Relaxed structures: I4/mmm MoSi2(001) on Ia-3 Mg3P2(110)

19 cells of MoSi2(001) on 2 of Mg3P2(110), with [130] along [1-1-1]; the film is strained by +3.1% and +1.1% in the plane and −0.3% along its normal. The learned potential PET-MAD placed the film on the substrate, for up to three pairs of terminations. DFT then relaxed up to 6 Å on each side of the interface, with the rest of the substrate held and the rest of the film rigid, and the same atoms of each slab alone.

The interface (120 Mg, 57 Mo, 80 P and 114 Si atoms), relaxed in r2SCAN+rVV10:
371
Lattice="10.365 0 0 3.455 19.5445 0 0 0 44.8" pbc="T T F"
P 1.97 6.042 6.723
P 8.88 15.814 6.723
P 8.541 8.316 6.91
P 5.086 18.088 6.91
Mg 5.913 1.076 7.012
P 4.918 3.377 6.988
Mg 2.458 10.848 7.012
P 11.828 13.149 6.988
P 8.389 1.398 7.144
Mg 4.399 5.837 7.108
Mg 6.279 9.114 7.107
P 4.934 11.17 7.144
Mg 11.309 15.609 7.108
Mg 13.189 18.886 7.107
Mg 9.985 6.368 7.254
Mg 6.53 16.14 7.254
Mg 2.368 3.721 7.374
Mg 9.278 13.493 7.374
Mg 7.32 3.669 7.471
Mg 3.865 13.441 7.471
Mg 9.5 9.647 8.748
Mg 6.045 19.419 8.748
Mg 2.407 7.288 8.856
P 5.074 7.511 8.863
Mg 9.317 17.06 8.856
P 11.984 17.283 8.863
Mg 9.743 2.533 9.033
Mg 6.288 12.305 9.033
P 8.752 4.895 9.077
Mg 7.602 7.211 9.056
P 12.049 9.751 9.123
P 5.297 14.667 9.077
Mg 4.147 16.983 9.056
P 8.594 19.523 9.123
P 1.855 2.284 9.33
P 8.765 12.056 9.33
Mg 7.687 0.139 9.367
Mg 4.47 2.453 9.37
Mg 4.232 9.912 9.367
Mg 11.38 12.225 9.37
P 8.79 8.423 11.037
P 5.335 18.195 11.037
Mg 7.545 3.701 11.089
Mg 4.535 6.312 11.061
Mg 4.09 13.473 11.089
Mg 11.445 16.084 11.061
P 8.79 1.45 11.229
Mg 9.771 6.023 11.174
P 1.907 6.345 11.228
P 5.335 11.223 11.229
Mg 6.316 15.795 11.174
P 8.817 16.117 11.228
Mg 2.387 3.877 11.315
Mg 9.297 13.649 11.315
Mg 0.948 0.952 11.383
P 5.031 3.797 11.417
Mg 11.293 8.777 11.374
Mg 7.858 10.724 11.383
P 11.941 13.569 11.417
Mg 7.838 18.549 11.374
Mg 7.876 -0.001 13.058
P 8.474 5.002 13.133
Mg 7.739 7.52 13.112
Mg 4.421 9.771 13.058
P 5.019 14.774 13.133
Mg 4.284 17.292 13.112
Mg 4.284 2.156 13.279
P 1.727 2.443 13.333
P 5.183 7.329 13.333
Mg 11.194 11.928 13.279
P 8.637 12.215 13.333
P 12.092 17.101 13.333
Mg 9.536 2.73 13.388
Mg 6.081 12.502 13.388
P 1.891 9.657 13.533
P 8.801 19.429 13.533
Mg 5.944 4.887 13.609
Mg 2.626 7.139 13.554
Mg 12.854 14.659 13.609
Mg 9.536 16.911 13.554
P 8.801 1.106 15.249
P 5.346 10.878 15.249
Mg 2.489 3.903 15.31
Mg 9.399 5.869 15.312
Mg 9.399 13.675 15.31
Mg 5.944 15.641 15.312
Mg 1.055 1.015 15.365
P 5.019 3.434 15.449
P 8.474 8.32 15.449
Mg 7.965 10.787 15.365
P 11.929 13.206 15.449
P 5.019 18.092 15.449
Mg 10.97 8.662 15.533
Mg 7.515 18.434 15.533
Mg 6.305 1.204 15.588
P 1.564 6.223 15.649
Mg 5.855 8.374 15.586
Mg 2.85 10.977 15.588
P 8.474 15.995 15.649
Mg 12.765 18.147 15.586
Mg 9.31 2.413 17.344
Mg 6.081 4.79 17.289
Mg 5.855 12.185 17.344
Mg 2.626 14.562 17.289
P 1.564 2.558 17.365
P 8.474 12.331 17.365
Mg 2.85 7.458 17.51
Mg 9.76 17.23 17.51
P 5.182 0 17.565
Mg 4.06 2.314 17.619
P 8.637 4.886 17.565
P 1.728 9.772 17.565
Mg 10.97 12.087 17.619
P 5.183 14.658 17.565
Mg 11.194 4.982 17.84
P 5.346 7.214 17.765
Mg 7.965 7.36 17.786
Mg 7.739 14.755 17.84
P 12.256 16.986 17.765
Mg 4.51 17.132 17.786
Mg 1.055 1.398 19.544
P 5.346 3.549 19.481
Mg 10.97 8.568 19.542
Mg 7.965 11.17 19.544
P 12.256 13.322 19.481
Mg 7.515 18.34 19.542
Mg 6.305 1.11 19.596
Mg 2.85 10.882 19.596
P 8.801 1.452 19.68
P 1.891 6.338 19.68
P 5.346 11.225 19.68
P 8.801 16.111 19.68
Mg 7.876 3.904 19.817
Mg 4.421 5.869 19.819
Mg 5.855 8.757 19.765
Mg 4.421 13.676 19.817
Mg 11.331 15.642 19.819
Mg 12.765 18.53 19.765
P 8.474 8.666 19.88
P 5.019 18.438 19.88
Mg 4.205 2.627 21.538
Mg 0.974 4.885 21.532
Mg 11.181 12.358 21.546
P 4.991 0.113 21.637
P 11.973 9.87 21.564
Mg 7.897 14.655 21.567
P 1.661 2.455 21.819
Mg 7.784 7.036 21.798
P 5.214 7.395 21.844
P 8.647 12.186 21.813
Mg 4.274 16.889 21.759
P 12.074 17.065 21.769
Mg 2.625 7.599 21.888
Mg 9.521 17.382 21.908
Mg 2.461 0.061 22.017
P 8.809 4.714 22.001
Mg 6.1 12.162 21.968
P 5.353 14.661 21.974
Mg 9.498 2.144 22.061
Mg 9.464 9.752 22.099
Mg 7.3 3.544 23.645
Mg 2.786 10.779 23.593
Mg 11.396 15.467 23.621
P 1.885 5.977 23.744
Mg 6.153 9.065 23.733
Mg 12.737 18.483 23.746
Mg 4.527 5.94 23.816
P 8.789 15.675 23.775
P 4.821 3.386 23.891
P 8.631 8.29 23.938
P 11.881 13.039 23.897
Mg 3.961 13.707 23.939
P 4.93 18.371 23.907
Mg 5.61 0.926 23.977
P 8.155 1.125 24.088
Mg 2.303 3.519 24.11
P 5.236 11.427 24.148
Mg 9.3 13.113 24.116
Mg 6.32 16.192 24.076
Mg 9.734 5.928 24.173
P 5.112 7.803 25.647
Mg 2.414 0.314 25.735
P 2.017 9.521 25.669
P 11.873 16.833 25.653
P 8.041 4.606 25.753
P 4.853 15.149 25.781
Mg 7.426 7.053 25.872
Mg 2.677 7.042 25.983
Mg 6.194 13.055 26.044
Mg 10.034 8.739 26.058
Mg 9.031 2.214 26.207
Mg 11.804 11.935 26.235
Mg 9.562 15.729 26.216
Mg 3.933 17.502 26.19
Mg 5.514 3.734 26.296
Mg 4.455 10.293 26.256
Mg 10.988 19.058 26.271
P 4.919 0.126 26.598
P 1.747 2.7 26.56
P 8.839 12.556 26.744
Si 9.613 0.092 27.936
Si 11.435 6.465 27.919
Si 3.636 12.434 27.912
Si 7.694 4.43 28.017
Si 4.412 5.459 28.003
Si 8.849 7.319 28.009
Si 5.394 8.227 27.965
Si 2.312 9.491 27.997
Si 9.725 10.55 28.05
Si 10.668 13.576 28.046
Si 7.749 14.529 28.048
Si 4.713 15.554 28.014
Si 11.945 16.752 27.973
Si 8.836 17.776 28.03
Si 5.746 18.563 28.007
Si 6.478 1.255 28.056
Si 3.492 2.318 28.063
Si 10.592 3.375 28.137
Si 6.648 11.439 28.07
Mo 4.404 0.234 29.213
Mo 1.317 1.233 29.198
Mo 8.58 2.268 29.195
Mo 5.493 3.307 29.189
Mo 4.507 10.401 29.212
Mo 11.788 11.577 29.247
Mo 5.664 13.514 29.234
Mo 9.817 15.63 29.169
Mo 3.668 17.627 29.239
Mo 2.355 4.301 29.289
Mo 6.582 6.391 29.299
Mo 3.373 7.387 29.277
Mo 10.704 8.47 29.32
Mo 7.625 9.43 29.257
Mo 8.726 12.552 29.292
Mo 12.927 14.593 29.263
Mo 6.77 16.645 29.282
Mo 10.923 18.71 29.266
Mo 9.665 5.346 29.35
Si 9.578 0.183 30.472
Si 6.465 1.255 30.535
Si 3.357 2.288 30.534
Si 7.567 4.3 30.549
Si 4.472 5.364 30.505
Si 1.368 6.39 30.522
Si 8.638 7.411 30.541
Si 5.512 8.414 30.526
Si 2.448 9.462 30.543
Si 9.708 10.478 30.549
Si 6.609 11.446 30.538
Si 3.552 12.521 30.467
Si 10.825 13.594 30.542
Si 7.731 14.586 30.548
Si 4.644 15.612 30.535
Si 11.945 16.638 30.523
Si 8.841 17.68 30.537
Si 5.736 18.717 30.501
Si 10.667 3.261 30.568
Si 4.372 0.202 31.839
Si 1.287 1.212 31.821
Si 8.563 2.248 31.829
Si 5.459 3.296 31.828
Si 2.372 4.327 31.832
Si 6.548 6.371 31.837
Si 3.448 7.393 31.83
Si 7.63 9.446 31.83
Si 4.531 10.471 31.828
Si 11.816 11.514 31.837
Si 5.636 13.556 31.833
Si 12.932 14.589 31.817
Si 9.831 15.634 31.838
Si 6.73 16.662 31.827
Si 3.648 17.681 31.826
Si 10.927 18.715 31.832
Si 9.649 5.345 31.866
Si 10.729 8.424 31.851
Si 8.727 12.535 31.864
Mo 9.551 0.196 33.126
Mo 6.46 1.225 33.126
Mo 3.369 2.253 33.126
Mo 10.643 3.282 33.126
Mo 7.551 4.311 33.126
Mo 4.46 5.339 33.126
Mo 1.369 6.368 33.126
Mo 8.642 7.397 33.126
Mo 5.551 8.425 33.126
Mo 2.46 9.454 33.126
Mo 9.733 10.483 33.126
Mo 6.642 11.511 33.126
Mo 3.551 12.54 33.126
Mo 10.824 13.569 33.126
Mo 7.733 14.597 33.126
Mo 4.642 15.626 33.126
Mo 11.915 16.655 33.126
Mo 8.824 17.683 33.126
Mo 5.733 18.712 33.126
Si 4.369 0.197 34.393
Si 1.278 1.226 34.393
Si 8.552 2.254 34.393
Si 5.46 3.283 34.393
Si 2.369 4.311 34.393
Si 9.643 5.34 34.393
Si 6.551 6.369 34.393
Si 3.46 7.397 34.393
Si 10.734 8.426 34.393
Si 7.642 9.455 34.393
Si 4.551 10.483 34.393
Si 11.825 11.512 34.393
Si 8.733 12.541 34.393
Si 5.642 13.569 34.393
Si 12.916 14.598 34.393
Si 9.825 15.627 34.393
Si 6.733 16.655 34.393
Si 3.642 17.684 34.393
Si 10.916 18.713 34.393
Si 9.555 0.197 35.68
Si 6.463 1.225 35.68
Si 3.372 2.254 35.68
Si 10.646 3.283 35.68
Si 7.554 4.311 35.68
Si 4.463 5.34 35.68
Si 1.372 6.369 35.68
Si 8.646 7.397 35.68
Si 5.554 8.426 35.68
Si 2.463 9.454 35.68
Si 9.737 10.483 35.68
Si 6.645 11.512 35.68
Si 3.554 12.54 35.68
Si 10.828 13.569 35.68
Si 7.736 14.598 35.68
Si 4.645 15.626 35.68
Si 11.919 16.655 35.68
Si 8.827 17.684 35.68
Si 5.736 18.712 35.68
Mo 4.372 0.195 36.944
Mo 1.281 1.224 36.944
Mo 8.555 2.253 36.944
Mo 5.463 3.281 36.944
Mo 2.372 4.31 36.944
Mo 9.646 5.338 36.944
Mo 6.554 6.367 36.944
Mo 3.463 7.396 36.944
Mo 10.737 8.425 36.944
Mo 7.645 9.453 36.944
Mo 4.554 10.482 36.944
Mo 11.828 11.511 36.944
Mo 8.736 12.539 36.944
Mo 5.645 13.568 36.944
Mo 12.919 14.596 36.944
Mo 9.828 15.625 36.944
Mo 6.736 16.654 36.944
Mo 3.645 17.682 36.944
Mo 10.919 18.711 36.944
Si 9.557 0.196 38.151
Si 6.466 1.224 38.151
Si 3.375 2.253 38.151
Si 10.648 3.282 38.151
Si 7.557 4.31 38.151
Si 4.466 5.339 38.151
Si 1.374 6.368 38.151
Si 8.648 7.396 38.151
Si 5.557 8.425 38.151
Si 2.465 9.454 38.151
Si 9.739 10.482 38.151
Si 6.648 11.511 38.151
Si 3.556 12.54 38.151
Si 10.83 13.568 38.151
Si 7.739 14.597 38.151
Si 4.647 15.626 38.151
Si 11.921 16.654 38.151
Si 8.83 17.683 38.151
Si 5.739 18.711 38.151

The strained slab of I4/mmm MoSi2(001) alone (57 Mo and 114 Si atoms), relaxed in r2SCAN+rVV10:
171
Lattice="10.365 0 0 3.455 19.5445 0 0 0 24" pbc="T T F"
Si 9.549 0.21 6.981
Si 6.457 1.239 6.981
Si 3.366 2.267 6.981
Si 10.64 3.296 6.981
Si 7.548 4.325 6.981
Si 4.457 5.353 6.981
Si 1.366 6.382 6.981
Si 8.639 7.411 6.981
Si 5.548 8.439 6.981
Si 2.457 9.468 6.981
Si 9.731 10.497 6.981
Si 6.639 11.525 6.981
Si 3.548 12.554 6.981
Si 10.822 13.583 6.981
Si 7.73 14.611 6.981
Si 4.639 15.64 6.981
Si 11.913 16.669 6.981
Si 8.821 17.697 6.981
Si 5.73 18.726 6.981
Mo 4.366 0.21 8.146
Mo 1.275 1.239 8.146
Mo 8.549 2.267 8.146
Mo 5.457 3.296 8.146
Mo 2.366 4.325 8.146
Mo 9.64 5.353 8.146
Mo 6.548 6.382 8.146
Mo 3.457 7.411 8.146
Mo 10.731 8.439 8.146
Mo 7.639 9.468 8.146
Mo 4.548 10.497 8.146
Mo 11.822 11.525 8.146
Mo 8.73 12.554 8.146
Mo 5.639 13.583 8.146
Mo 12.913 14.611 8.146
Mo 9.821 15.64 8.146
Mo 6.73 16.669 8.146
Mo 3.639 17.697 8.146
Mo 10.913 18.726 8.146
Si 9.549 0.21 9.433
Si 6.457 1.239 9.433
Si 3.366 2.267 9.433
Si 10.64 3.296 9.433
Si 7.548 4.325 9.433
Si 4.457 5.353 9.433
Si 1.366 6.382 9.433
Si 8.639 7.411 9.433
Si 5.548 8.439 9.433
Si 2.457 9.468 9.433
Si 9.731 10.497 9.433
Si 6.639 11.525 9.433
Si 3.548 12.554 9.433
Si 10.822 13.583 9.433
Si 7.73 14.611 9.433
Si 4.639 15.64 9.433
Si 11.913 16.669 9.433
Si 8.821 17.697 9.433
Si 5.73 18.726 9.433
Si 4.366 0.21 10.711
Si 1.274 1.239 10.711
Si 8.548 2.268 10.711
Si 5.457 3.296 10.711
Si 2.365 4.325 10.711
Si 9.639 5.354 10.711
Si 6.548 6.382 10.711
Si 3.457 7.411 10.711
Si 10.73 8.44 10.711
Si 7.639 9.468 10.711
Si 4.548 10.497 10.711
Si 11.821 11.526 10.711
Si 8.73 12.554 10.711
Si 5.639 13.583 10.711
Si 12.912 14.611 10.711
Si 9.821 15.64 10.711
Si 6.73 16.669 10.711
Si 3.638 17.697 10.711
Si 10.912 18.726 10.711
Mo 9.548 0.21 12.005
Mo 6.457 1.239 12.005
Mo 3.366 2.268 12.005
Mo 10.639 3.296 12.005
Mo 7.548 4.325 12.005
Mo 4.457 5.354 12.005
Mo 1.365 6.382 12.005
Mo 8.639 7.411 12.005
Mo 5.548 8.439 12.005
Mo 2.457 9.468 12.005
Mo 9.73 10.497 12.005
Mo 6.639 11.525 12.005
Mo 3.547 12.554 12.005
Mo 10.821 13.583 12.005
Mo 7.73 14.611 12.005
Mo 4.639 15.64 12.005
Mo 11.912 16.669 12.005
Mo 8.821 17.697 12.005
Mo 5.73 18.726 12.005
Si 4.366 0.211 13.272
Si 1.275 1.24 13.272
Si 8.548 2.268 13.272
Si 5.457 3.297 13.272
Si 2.366 4.326 13.272
Si 9.639 5.354 13.272
Si 6.548 6.383 13.272
Si 3.457 7.412 13.272
Si 10.73 8.44 13.272
Si 7.639 9.469 13.272
Si 4.548 10.498 13.272
Si 11.822 11.526 13.272
Si 8.73 12.555 13.272
Si 5.639 13.584 13.272
Si 12.913 14.612 13.272
Si 9.821 15.641 13.272
Si 6.73 16.669 13.272
Si 3.639 17.698 13.272
Si 10.912 18.727 13.272
Si 9.552 0.211 14.559
Si 6.46 1.239 14.559
Si 3.369 2.268 14.559
Si 10.643 3.297 14.559
Si 7.551 4.325 14.559
Si 4.46 5.354 14.559
Si 1.369 6.383 14.559
Si 8.642 7.411 14.559
Si 5.551 8.44 14.559
Si 2.46 9.469 14.559
Si 9.733 10.497 14.559
Si 6.642 11.526 14.559
Si 3.551 12.555 14.559
Si 10.825 13.583 14.559
Si 7.733 14.612 14.559
Si 4.642 15.64 14.559
Si 11.916 16.669 14.559
Si 8.824 17.698 14.559
Si 5.733 18.727 14.559
Mo 4.369 0.209 15.823
Mo 1.278 1.238 15.823
Mo 8.551 2.267 15.823
Mo 5.46 3.295 15.823
Mo 2.369 4.324 15.823
Mo 9.643 5.353 15.823
Mo 6.551 6.381 15.823
Mo 3.46 7.41 15.823
Mo 10.733 8.439 15.823
Mo 7.642 9.467 15.823
Mo 4.551 10.496 15.823
Mo 11.825 11.525 15.823
Mo 8.733 12.553 15.823
Mo 5.642 13.582 15.823
Mo 12.916 14.611 15.823
Mo 9.824 15.639 15.823
Mo 6.733 16.668 15.823
Mo 3.642 17.697 15.823
Mo 10.915 18.725 15.823
Si 9.554 0.21 17.03
Si 6.463 1.238 17.03
Si 3.371 2.267 17.03
Si 10.645 3.296 17.03
Si 7.554 4.324 17.03
Si 4.463 5.353 17.03
Si 1.371 6.382 17.03
Si 8.645 7.41 17.03
Si 5.553 8.439 17.03
Si 2.462 9.468 17.03
Si 9.736 10.496 17.03
Si 6.645 11.525 17.03
Si 3.553 12.554 17.03
Si 10.827 13.582 17.03
Si 7.736 14.611 17.03
Si 4.644 15.64 17.03
Si 11.918 16.668 17.03
Si 8.827 17.697 17.03
Si 5.735 18.726 17.03

The interface (120 Mg, 57 Mo, 80 P and 114 Si atoms), relaxed in r2SCAN+rVV10:
371
Lattice="10.365 0 0 3.455 19.5445 0 0 0 44.8" pbc="T T F"
P 4.991 0.206 6.754
P 11.901 9.979 6.754
Mg 4.308 2.537 6.895
Mg 0.942 4.81 6.907
P 5.168 7.393 6.91
Mg 11.218 12.309 6.895
Mg 7.852 14.582 6.907
P 12.078 17.165 6.91
P 1.788 2.481 6.981
P 8.698 12.253 6.981
P 8.851 4.699 7.133
P 5.396 14.472 7.133
Mg 7.427 6.688 7.168
Mg 2.829 7.98 7.194
Mg 3.972 16.46 7.168
Mg 9.739 17.752 7.194
Mg 9.717 2.337 7.44
Mg 6.262 12.109 7.44
Mg 2.648 0.105 7.487
Mg 9.558 9.878 7.487
P 1.909 6.114 8.807
P 8.819 15.886 8.807
Mg 5.914 1.007 8.943
Mg 4.548 5.986 8.91
Mg 5.895 8.783 8.875
Mg 2.459 10.779 8.943
Mg 11.458 15.758 8.91
Mg 12.805 18.555 8.875
P 8.44 8.296 9.04
P 4.985 18.069 9.04
P 5.062 3.515 9.116
P 11.972 13.287 9.116
Mg 2.455 3.569 9.25
Mg 7.559 3.778 9.175
Mg 9.767 6.092 9.215
Mg 9.365 13.341 9.25
Mg 4.104 13.55 9.175
Mg 6.312 15.864 9.215
P 8.466 1.343 9.311
P 5.011 11.115 9.311
Mg 9.528 9.653 10.938
Mg 6.073 19.426 10.938
Mg 2.421 7.316 10.992
P 5.008 7.455 11.023
Mg 9.332 17.088 10.992
P 11.918 17.227 11.023
P 5.178 0.009 11.218
Mg 9.758 2.58 11.178
P 8.645 4.902 11.215
P 12.088 9.781 11.218
Mg 6.303 12.352 11.178
P 5.189 14.675 11.215
Mg 7.49 7.204 11.266
Mg 4.035 16.976 11.266
P 1.894 2.333 11.389
Mg 4.51 2.474 11.423
P 8.804 12.105 11.389
Mg 11.42 12.246 11.423
Mg 7.739 0.096 11.477
Mg 4.284 9.868 11.477
P 8.801 8.435 13.118
P 5.346 18.208 13.118
Mg 7.515 3.682 13.179
Mg 9.76 5.996 13.233
Mg 4.51 6.284 13.18
Mg 4.06 13.454 13.179
Mg 6.305 15.768 13.233
Mg 11.42 16.056 13.18
P 8.801 1.452 13.317
P 1.891 6.338 13.317
P 5.346 11.225 13.317
P 8.801 16.111 13.317
Mg 2.4 3.871 13.401
Mg 9.31 13.643 13.401
Mg 0.966 0.983 13.456
P 5.019 3.78 13.517
Mg 11.331 8.79 13.454
Mg 7.876 10.756 13.456
P 11.929 13.552 13.517
Mg 7.876 18.562 13.454
Mg 7.876 -0.001 15.157
P 8.474 5.002 15.233
Mg 7.739 7.52 15.212
Mg 4.421 9.771 15.157
P 5.019 14.774 15.233
Mg 4.284 17.292 15.212
Mg 4.284 2.156 15.378
P 1.727 2.443 15.433
P 5.183 7.329 15.433
Mg 11.194 11.928 15.378
P 8.637 12.215 15.433
P 12.092 17.101 15.433
Mg 9.536 2.73 15.488
Mg 6.081 12.502 15.488
P 1.891 9.657 15.633
P 8.801 19.429 15.633
Mg 5.944 4.887 15.709
Mg 2.626 7.139 15.654
Mg 12.854 14.659 15.709
Mg 9.536 16.911 15.654
P 8.801 1.106 17.349
P 5.346 10.878 17.349
Mg 2.489 3.903 17.41
Mg 9.399 5.869 17.412
Mg 9.399 13.675 17.41
Mg 5.944 15.641 17.412
Mg 1.055 1.015 17.465
P 5.019 3.434 17.549
P 8.474 8.32 17.549
Mg 7.965 10.787 17.465
P 11.929 13.206 17.549
P 5.019 18.092 17.549
Mg 10.97 8.662 17.633
Mg 7.515 18.434 17.633
Mg 6.305 1.204 17.688
P 1.564 6.223 17.749
Mg 5.855 8.374 17.686
Mg 2.85 10.977 17.688
P 8.474 15.995 17.749
Mg 12.765 18.147 17.686
Mg 9.31 2.413 19.444
Mg 6.081 4.79 19.389
Mg 5.855 12.185 19.444
Mg 2.626 14.562 19.389
P 1.564 2.558 19.465
P 8.474 12.331 19.465
Mg 2.85 7.458 19.61
Mg 9.76 17.23 19.61
P 5.182 0 19.665
Mg 4.06 2.314 19.719
P 8.637 4.886 19.665
P 1.728 9.772 19.665
Mg 10.97 12.087 19.719
P 5.183 14.658 19.665
Mg 11.194 4.982 19.94
P 5.346 7.214 19.864
Mg 7.965 7.36 19.886
Mg 7.739 14.755 19.94
P 12.256 16.986 19.864
Mg 4.51 17.132 19.886
P 5.387 3.573 21.516
Mg 7.899 11.103 21.578
P 12.237 13.292 21.606
Mg 6.363 1.136 21.652
Mg 1.121 1.346 21.662
Mg 10.908 8.465 21.653
Mg 7.539 18.398 21.667
P 8.854 1.471 21.849
P 1.934 6.294 21.776
Mg 2.822 10.795 21.76
P 5.29 11.243 21.753
P 8.843 16.16 21.763
Mg 7.902 3.917 21.932
Mg 5.798 8.784 21.868
Mg 4.395 13.691 21.902
Mg 12.832 18.551 21.855
Mg 4.465 5.885 21.957
Mg 11.356 15.647 21.958
P 8.412 8.646 22.055
P 5.068 18.406 22.052
Mg 4.267 2.666 23.507
Mg 1.012 4.749 23.544
Mg 11.052 12.142 23.499
Mg 7.852 14.707 23.498
P 5.111 0.227 23.685
Mg 7.631 6.943 23.745
P 8.529 12.192 23.743
P 11.698 9.644 23.769
P 1.79 2.342 23.902
P 5.181 7.43 23.944
P 12.166 17.209 23.924
Mg 9.632 17.547 23.872
P 8.903 4.852 24.021
Mg 2.673 7.529 23.972
P 5.346 14.656 24.037
Mg 4.314 16.924 24.009
Mg 6.032 12.132 24.077
Mg 9.586 2.366 24.194
Mg 2.632 0.004 24.338
Mg 9.172 9.774 24.369
P 5.353 3.775 25.586
P 1.996 5.615 25.649
P 8.99 15.924 25.624
P 4.478 11.181 25.703
P 11.779 12.941 25.721
Mg 11.517 15.506 25.695
Mg 9.329 13.306 25.816
Mg 5.855 1.28 25.94
Mg 3.846 13.65 25.971
Mg 12.03 18.699 26.011
Mg 4.417 6.106 26.085
Mg 10.503 7.232 26.074
Mg 5.468 8.969 26.054
Mg 2.163 10.307 26.087
Mg 2.842 3.059 26.16
Mg 7.623 4.815 26.175
Mg 6.528 15.485 26.182
P 5.184 18.141 26.392
P 8.088 8.288 26.601
P 9.458 1.559 26.66
Si 3.292 8.246 27.815
Si 4.12 0.906 27.874
Si 5.155 3.885 27.906
Si 2.15 5.213 27.925
Si 9.355 16.356 27.914
Si 10.439 19.461 27.947
Si 0.925 1.982 28.045
Si 6.303 7.105 27.971
Si 10.453 9.255 27.956
Si 7.441 10.195 28.018
Si 4.293 11.271 27.954
Si 11.62 12.369 27.952
Si 8.173 13.316 28.007
Si 12.78 15.331 27.974
Si 3.405 18.295 28.011
Si 8.161 2.875 28.06
Si 9.301 6.066 28.069
Si 5.4 14.135 28.051
Si 6.585 17.429 28.075
Mo 3.003 3.02 29.11
Mo 7.276 5.023 29.143
Mo 11.614 17.393 29.101
Mo 9.249 0.909 29.207
Mo 4.204 6.08 29.154
Mo 11.409 7.127 29.185
Mo 8.365 8.14 29.199
Mo 5.334 9.188 29.203
Mo 2.19 10.245 29.171
Mo 9.452 11.231 29.194
Mo 10.505 14.322 29.241
Mo 5.421 19.42 29.163
Mo 6.154 1.954 29.255
Mo 10.348 4.018 29.266
Mo 6.36 12.213 29.302
Mo 3.289 13.273 29.282
Mo 7.399 15.363 29.294
Mo 4.4 16.346 29.282
Mo 8.521 18.417 29.264
Si 4.056 0.945 30.445
Si 3.176 8.151 30.399
Si 0.97 1.952 30.5
Si 8.27 2.993 30.513
Si 5.154 4.039 30.471
Si 2.087 5.057 30.468
Si 9.376 6.103 30.506
Si 6.276 7.111 30.477
Si 10.459 9.212 30.472
Si 7.387 10.187 30.518
Si 4.244 11.208 30.51
Si 11.56 12.263 30.494
Si 8.459 13.291 30.493
Si 5.353 14.264 30.532
Si 12.602 15.346 30.467
Si 9.524 16.372 30.495
Si 6.443 17.402 30.542
Si 3.351 18.395 30.494
Si 10.641 19.414 30.476
Si 9.254 0.927 31.803
Si 6.166 1.959 31.798
Si 3.078 3.001 31.781
Si 10.357 4.021 31.793
Si 7.258 5.045 31.787
Si 4.164 6.09 31.774
Si 11.463 7.119 31.778
Si 8.36 8.137 31.808
Si 5.26 9.159 31.791
Si 2.183 10.192 31.782
Si 9.455 11.231 31.791
Si 6.358 12.247 31.82
Si 3.261 13.285 31.805
Si 10.539 14.31 31.786
Si 7.449 15.337 31.822
Si 4.342 16.353 31.806
Si 11.622 17.386 31.777
Si 8.537 18.431 31.806
Si 5.437 19.454 31.791
Mo 4.081 0.936 33.086
Mo 0.99 1.964 33.086
Mo 8.264 2.993 33.086
Mo 5.172 4.022 33.086
Mo 2.081 5.05 33.086
Mo 9.355 6.079 33.086
Mo 6.263 7.108 33.086
Mo 3.172 8.136 33.086
Mo 10.446 9.165 33.086
Mo 7.354 10.194 33.086
Mo 4.263 11.222 33.086
Mo 11.537 12.251 33.086
Mo 8.445 13.28 33.086
Mo 5.354 14.308 33.086
Mo 12.628 15.337 33.086
Mo 9.537 16.366 33.086
Mo 6.445 17.394 33.086
Mo 3.354 18.423 33.086
Mo 10.628 19.451 33.086
Si 9.264 0.936 34.352
Si 6.173 1.965 34.352
Si 3.081 2.994 34.352
Si 10.355 4.022 34.352
Si 7.264 5.051 34.352
Si 4.173 6.08 34.352
Si 11.446 7.108 34.352
Si 8.355 8.137 34.352
Si 5.263 9.166 34.352
Si 2.172 10.194 34.352
Si 9.446 11.223 34.352
Si 6.355 12.252 34.352
Si 3.263 13.28 34.352
Si 10.537 14.309 34.352
Si 7.446 15.338 34.352
Si 4.354 16.366 34.352
Si 11.628 17.395 34.352
Si 8.537 18.424 34.352
Si 5.445 19.452 34.352
Si 4.085 0.936 35.64
Si 0.993 1.965 35.64
Si 8.267 2.993 35.64
Si 5.176 4.022 35.64
Si 2.084 5.051 35.64
Si 9.358 6.079 35.64
Si 6.267 7.108 35.64
Si 3.175 8.137 35.64
Si 10.449 9.165 35.64
Si 7.358 10.194 35.64
Si 4.266 11.223 35.64
Si 11.54 12.251 35.64
Si 8.449 13.28 35.64
Si 5.357 14.309 35.64
Si 12.631 15.337 35.64
Si 9.54 16.366 35.64
Si 6.449 17.395 35.64
Si 3.357 18.423 35.64
Si 10.631 19.452 35.64
Mo 9.267 0.935 36.904
Mo 6.176 1.963 36.904
Mo 3.084 2.992 36.904
Mo 10.358 4.021 36.904
Mo 7.267 5.049 36.904
Mo 4.175 6.078 36.904
Mo 11.449 7.107 36.904
Mo 8.358 8.135 36.904
Mo 5.266 9.164 36.904
Mo 2.175 10.193 36.904
Mo 9.449 11.221 36.904
Mo 6.358 12.25 36.904
Mo 3.266 13.279 36.904
Mo 10.54 14.307 36.904
Mo 7.449 15.336 36.904
Mo 4.357 16.365 36.904
Mo 11.631 17.393 36.904
Mo 8.54 18.422 36.904
Mo 5.448 19.451 36.904
Si 4.087 0.935 38.111
Si 0.996 1.964 38.111
Si 8.269 2.993 38.111
Si 5.178 4.021 38.111
Si 2.087 5.05 38.111
Si 9.361 6.078 38.111
Si 6.269 7.107 38.111
Si 3.178 8.136 38.111
Si 10.452 9.164 38.111
Si 7.36 10.193 38.111
Si 4.269 11.222 38.111
Si 11.543 12.25 38.111
Si 8.451 13.279 38.111
Si 5.36 14.308 38.111
Si 12.634 15.336 38.111
Si 9.542 16.365 38.111
Si 6.451 17.394 38.111
Si 3.36 18.422 38.111
Si 10.633 19.451 38.111
